Relaxed structures: P4132 Ta3Al2C(100) on Im-3m Mo(100)

1 cell of Ta3Al2C(100) on 5 of Mo(100), with [001] along [02-1]; the film is strained by +0.0% and +0.0% in the plane and +0.1% along its normal. The learned potential PET-MAD placed the film on the substrate, for up to three pairs of terminations. DFT then relaxed up to 6 Å on each side of the interface, with the rest of the substrate held and the rest of the film rigid, and the same atoms of each slab alone.

The interface (14 Al, 7 C, 40 Mo and 21 Ta atoms), relaxed in r2SCAN+rVV10:
82
Lattice="3.1488 6.2976 0 -6.2976 3.1488 0 0 0 38.4" pbc="T T F"
Mo -1.565 1.579 7.28
Mo -4.713 4.728 7.28
Mo -1.565 4.728 7.28
Mo 1.584 4.728 7.28
Mo -1.565 7.877 7.28
Mo -6.295 3.149 8.632
Mo -3.146 3.149 8.632
Mo 0.003 3.149 8.632
Mo -3.146 6.298 8.632
Mo 0.003 6.298 8.632
Mo -1.572 1.576 10.292
Mo -4.721 4.724 10.292
Mo -1.572 4.724 10.292
Mo 1.577 4.724 10.292
Mo -1.572 7.873 10.292
Mo 0 0 11.825
Mo -3.149 3.149 11.825
Mo 0 3.149 11.825
Mo -3.149 6.298 11.825
Mo 0 6.298 11.825
Mo -1.561 1.563 13.417
Mo -4.715 4.723 13.439
Mo -1.57 4.724 13.43
Mo 1.588 4.71 13.439
Mo -1.583 7.873 13.432
Mo -3.156 3.138 14.928
Mo -0.003 6.295 14.925
Mo 0.001 3.154 14.962
Mo -3.152 6.281 15.001
Mo -3.146 9.443 14.98
Mo -1.562 1.565 16.527
Mo -4.731 4.741 16.542
Mo -1.583 4.713 16.521
Mo 1.593 4.717 16.566
Mo -1.647 7.818 16.588
Mo -3.213 3.047 17.915
Mo 0.021 6.333 17.928
Mo -0.08 3.282 18.118
Mo -6.156 3.383 18.179
Mo -3.057 5.948 18.426
C -1.936 3.975 19.167
Ta 1.824 4.897 19.537
Al -1.498 7.869 19.617
Ta -1.739 1.637 19.829
Al 0.946 2.409 20.389
Ta -0.778 5.127 20.475
Ta -3.341 3.772 20.966
C 1.102 6.154 21.112
Al -3.017 6.589 21.414
Ta -6.192 3.229 21.591
Al -0.907 2.807 22.346
Ta -0.215 7.418 22.269
C -4.363 2.979 22.784
Ta 1.108 4.811 22.829
Al -1.754 5.149 23.187
Ta -4.674 5.067 23.336
Ta -2.514 7.963 24.012
Al -1.06 0.896 24.164
Ta -3.056 2.947 24.553
C -4.365 6.88 24.551
Al -0.273 6.387 24.944
Ta -0.192 3.472 25.12
Ta -3.055 5.616 25.76
Al -5.437 3.93 25.92
C -2.022 3.76 26.324
Ta 1.942 5.078 26.304
Al -1.506 7.858 26.716
Ta -1.745 1.649 26.883
Ta -0.732 5.084 27.515
Al 0.932 2.687 27.708
Ta -3.357 3.794 28.098
C 1.131 6.131 28.075
Al -2.988 6.606 28.497
Ta -6.194 3.252 28.584
Ta -0.171 7.465 29.286
Al -0.965 2.801 29.559
Ta 1.12 4.735 29.687
C -4.355 2.971 29.925
Ta -4.668 5.008 30.341
Al -1.692 5.334 30.355
Ta -2.605 7.998 30.871
Al -1.118 0.686 31.147

The strained slab of P4132 Ta3Al2C(100) alone (14 Al, 7 C and 21 Ta atoms), relaxed in r2SCAN+rVV10:
42
Lattice="3.1488 6.2976 0 -6.2976 3.1488 0 0 0 25.6" pbc="T T F"
C -1.933 3.55 6.988
Ta 1.947 4.934 7.005
Al -1.512 7.904 7.11
Ta -1.812 1.546 7.243
Ta -0.758 5.035 7.758
Al 0.928 2.592 7.977
C 1.112 6.083 8.468
Ta -3.289 3.734 8.59
Al -2.983 6.594 8.882
Ta -6.18 3.251 9.001
Ta -0.152 7.374 9.648
Al -0.915 2.754 9.823
Ta 1.109 4.752 10.217
C -4.387 2.917 10.254
Al -1.721 5.124 10.595
Ta -4.663 5.056 10.807
Ta -2.504 7.92 11.448
Al -1.053 0.847 11.599
Ta -3.04 2.937 11.993
C -4.365 6.866 12.002
Al -0.263 6.36 12.386
Ta -0.182 3.445 12.562
Ta -3.046 5.589 13.202
Al -5.428 3.903 13.362
Ta 1.951 5.051 13.746
C -2.012 3.732 13.766
Al -1.497 7.831 14.158
Ta -1.735 1.621 14.325
Ta -0.723 5.057 14.957
Al 0.942 2.66 15.15
Ta -3.348 3.767 15.54
C 1.141 6.104 15.517
Al -2.979 6.579 15.94
Ta -6.185 3.225 16.026
Ta -0.161 7.437 16.728
Al -0.956 2.774 17.001
Ta 1.129 4.708 17.129
C -4.345 2.944 17.367
Ta -4.659 4.981 17.783
Al -1.683 5.307 17.797
Ta -2.596 7.971 18.313
Al -1.109 0.658 18.589

The interface (14 Al, 7 C, 40 Mo and 21 Ta atoms), relaxed in r2SCAN+rVV10:
82
Lattice="3.1488 6.2976 0 -6.2976 3.1488 0 0 0 38.4" pbc="T T F"
Mo -1.565 1.579 7.4
Mo -4.713 4.728 7.4
Mo -1.565 4.728 7.4
Mo 1.584 4.728 7.4
Mo -1.565 7.877 7.4
Mo -6.295 3.149 8.752
Mo -3.146 3.149 8.752
Mo 0.003 3.149 8.752
Mo -3.146 6.298 8.752
Mo 0.003 6.298 8.752
Mo -1.572 1.576 10.412
Mo -4.721 4.724 10.412
Mo -1.572 4.724 10.412
Mo 1.577 4.724 10.412
Mo -1.572 7.873 10.412
Mo 0 0 11.945
Mo -3.149 3.149 11.945
Mo 0 3.149 11.945
Mo -3.149 6.298 11.945
Mo 0 6.298 11.945
Mo -1.581 1.575 13.55
Mo -4.725 4.72 13.551
Mo -1.577 4.722 13.553
Mo 1.563 4.731 13.556
Mo -1.585 7.861 13.55
Mo -3.148 3.143 15.04
Mo -0.005 3.141 15.101
Mo -3.157 6.286 15.088
Mo -0.006 6.287 15.104
Mo -3.149 9.442 15.052
Mo -1.557 1.573 16.662
Mo -4.735 4.726 16.695
Mo -1.577 4.731 16.671
Mo 1.568 4.705 16.68
Mo -1.592 7.822 16.678
Mo -3.181 3.066 18.041
Mo -3.14 9.435 18.098
Mo -3.302 6.327 18.22
Mo 0.003 3.112 18.325
Mo 0.111 6.238 18.334
Ta -1.812 4.72 19.672
Al -1.652 7.762 19.677
C 0.337 4.857 19.912
Ta -4.645 4.229 20.042
Al -2.297 2.011 20.282
Ta 2.203 5.83 20.554
Ta 0.171 3.195 21.248
Al -3.232 6.381 21.359
C 0.347 0.987 21.752
Ta -0.407 6.003 21.794
Al -2.483 3.963 22.225
Ta -1.698 8.6 22.395
Ta -1.41 1.284 22.964
Al 1.829 4.66 23.163
Ta -4.851 4.957 23.549
C -0.379 7.314 23.573
Al -0.536 3.882 23.953
Ta -2.234 6.258 24.119
Ta -3.239 2.838 24.768
Al -3.02 9.052 24.938
C -3.538 4.939 25.327
Ta 0.43 6.264 25.325
Al -0.658 1.966 25.713
Ta 1.722 3.652 25.887
Ta -1.7 4.654 26.492
Al -1.793 7.59 26.702
Ta -4.579 4.133 27.095
C 0.436 4.918 27.085
Al -2.581 2.09 27.482
Ta 2.269 6.015 27.669
Ta 0.09 3.089 28.253
Al -3.261 6.373 28.464
Ta -0.428 5.963 28.766
C 0.342 0.968 28.918
Al -2.487 3.986 29.281
Ta -1.651 8.591 29.416
Ta -1.597 1.312 30.03
Al 1.975 4.698 30.388
Ta -4.827 5.062 30.37
C -0.42 7.211 30.588
Al -0.52 3.804 31.005
Ta -2.081 6.196 31.024

The strained slab of P4132 Ta3Al2C(100) alone (14 Al, 7 C and 21 Ta atoms), relaxed in r2SCAN+rVV10:
42
Lattice="3.1488 6.2976 0 -6.2976 3.1488 0 0 0 25.6" pbc="T T F"
Ta -1.641 4.82 7.068
Al -1.78 7.676 7.087
C 0.292 5.022 7.507
Al -2.424 2.15 7.757
Ta -4.521 4.079 7.768
Ta 2.121 5.863 8.094
Ta 0.158 3.138 8.654
Al -3.274 6.357 8.827
C 0.308 0.99 9.208
Ta -0.459 6.015 9.322
Al -2.467 3.993 9.658
Ta -1.738 8.595 9.862
Ta -1.411 1.272 10.44
Al 1.805 4.659 10.63
Ta -4.861 4.968 10.999
C -0.381 7.354 11.041
Al -0.558 3.882 11.404
Ta -2.253 6.269 11.605
Ta -3.254 2.849 12.259
Al -3.038 9.065 12.412
C -3.556 4.952 12.8
Ta 0.413 6.277 12.798
Al -0.676 1.979 13.186
Ta 1.705 3.665 13.361
Ta -1.718 4.667 13.966
Al -1.811 7.602 14.175
Ta -4.597 4.145 14.569
C 0.418 4.93 14.559
Al -2.599 2.102 14.956
Ta 2.251 6.027 15.142
Ta 0.072 3.102 15.726
Al -3.279 6.386 15.937
Ta -0.445 5.975 16.239
C 0.324 0.98 16.392
Al -2.505 3.999 16.754
Ta -1.669 8.604 16.89
Ta -1.615 1.324 17.503
Ta -4.845 5.075 17.843
Al 1.958 4.71 17.861
C -0.438 7.224 18.061
Al -0.538 3.817 18.478
Ta -2.099 6.208 18.497

The interface (14 Al, 7 C, 40 Mo and 21 Ta atoms), relaxed in r2SCAN+rVV10:
82
Lattice="3.1488 6.2976 0 -6.2976 3.1488 0 0 0 38.4" pbc="T T F"
Mo -1.565 1.579 7.446
Mo -4.713 4.728 7.446
Mo -1.565 4.728 7.446
Mo 1.584 4.728 7.446
Mo -1.565 7.877 7.446
Mo -6.295 3.149 8.799
Mo -3.146 3.149 8.799
Mo 0.003 3.149 8.799
Mo -3.146 6.298 8.799
Mo 0.003 6.298 8.799
Mo -1.572 1.576 10.459
Mo -4.721 4.724 10.459
Mo -1.572 4.724 10.459
Mo 1.577 4.724 10.459
Mo -1.572 7.873 10.459
Mo 0 0 11.992
Mo -3.149 3.149 11.992
Mo 0 3.149 11.992
Mo -3.149 6.298 11.992
Mo 0 6.298 11.992
Mo -1.576 1.566 13.607
Mo -4.725 4.72 13.608
Mo -1.571 4.731 13.594
Mo 1.575 4.719 13.619
Mo -1.586 7.873 13.603
Mo 0.002 3.14 15.105
Mo -3.153 3.153 15.083
Mo -0.006 6.295 15.118
Mo -3.153 9.435 15.137
Mo -3.149 6.301 15.163
Mo -1.582 1.529 16.729
Mo -1.576 4.724 16.687
Mo -1.602 7.862 16.744
Mo -4.736 4.747 16.755
Mo 1.581 4.718 16.795
Mo -3.098 3.184 18.06
Mo 0.012 3.062 18.151
Mo -0.038 6.278 18.252
Mo 3.046 6.302 18.344
Mo -3.166 6.31 18.439
Al -1.332 8.133 19.509
Ta -1.624 4.343 19.712
Al 1.224 4.75 19.992
Ta -4.988 4.891 20.106
Ta -1.7 1.393 20.415
C -3.044 5.504 20.751
Al -2.944 8.8 21.22
Ta -1.139 6.378 21.394
Ta -3.246 3.489 21.921
Al -0.278 3.605 22.018
C 0.294 7.723 22.404
Ta -3.803 6.376 22.557
Al 0.463 1.27 22.875
Ta 1.252 5.863 23.031
Ta -1.622 7.977 23.691
Al -1.538 5.055 23.865
Ta -1.932 2.226 24.256
C -3.739 7.731 24.274
Al -3.912 4.291 24.63
Ta 0.676 3.517 24.805
Ta 2.834 6.394 25.455
Al -0.084 6.317 25.631
C -0.602 2.204 26.019
Ta -2.931 6.678 26.018
Al -4.019 2.378 26.4
Ta -1.648 4.061 26.568
Ta -5.063 5.058 27.198
Al 1.144 4.854 27.387
Ta -1.629 1.373 27.771
C -2.935 5.337 27.776
Al -2.789 8.817 28.168
Ta -1.092 6.423 28.334
Ta -3.276 3.518 28.986
Al -0.315 3.604 29.124
Ta -3.768 6.456 29.429
C 0.202 7.695 29.512
Al 0.573 1.218 30.055
Ta 1.184 5.827 30.198
Ta -1.551 7.824 30.769
Al -1.685 5.037 30.905
Ta -1.802 2.198 31.006
C -3.577 7.871 30.988

The strained slab of P4132 Ta3Al2C(100) alone (14 Al, 7 C and 21 Ta atoms), relaxed in r2SCAN+rVV10:
42
Lattice="3.1488 6.2976 0 -6.2976 3.1488 0 0 0 25.6" pbc="T T F"
Al -3.831 2.328 6.981
Ta -1.723 3.927 7.286
Al 0.976 4.821 7.839
Ta -5.044 5.048 7.797
C -2.991 5.369 8.187
Ta -1.595 1.4 8.466
Al -2.799 8.754 8.586
Ta -1.166 6.33 8.874
Ta -3.233 3.539 9.591
Al -0.324 3.584 9.671
Ta -3.799 6.375 10.016
C 0.151 7.714 10.054
Al 0.455 1.218 10.448
Ta 1.194 5.827 10.619
Ta -1.65 7.973 11.267
Al -1.56 5.068 11.441
Ta -1.922 2.209 11.835
C -3.754 7.698 11.82
Al -3.928 4.29 12.234
Ta 0.691 3.514 12.398
Ta 2.832 6.383 13.038
Al -0.086 6.306 13.214
C -0.604 2.192 13.602
Ta -2.933 6.667 13.6
Al -4.021 2.366 13.983
Ta -1.65 4.049 14.15
Ta -5.066 5.047 14.781
Al 1.141 4.842 14.97
Ta -1.632 1.362 15.354
C -2.938 5.325 15.358
Al -2.792 8.805 15.751
Ta -1.095 6.412 15.916
Ta -3.279 3.507 16.569
Al -0.317 3.593 16.707
Ta -3.771 6.444 17.012
C 0.2 7.683 17.095
Al 0.571 1.206 17.637
Ta 1.182 5.815 17.781
Ta -1.554 7.812 18.351
Al -1.688 5.026 18.488
Ta -1.804 2.186 18.589
C -3.579 7.86 18.571
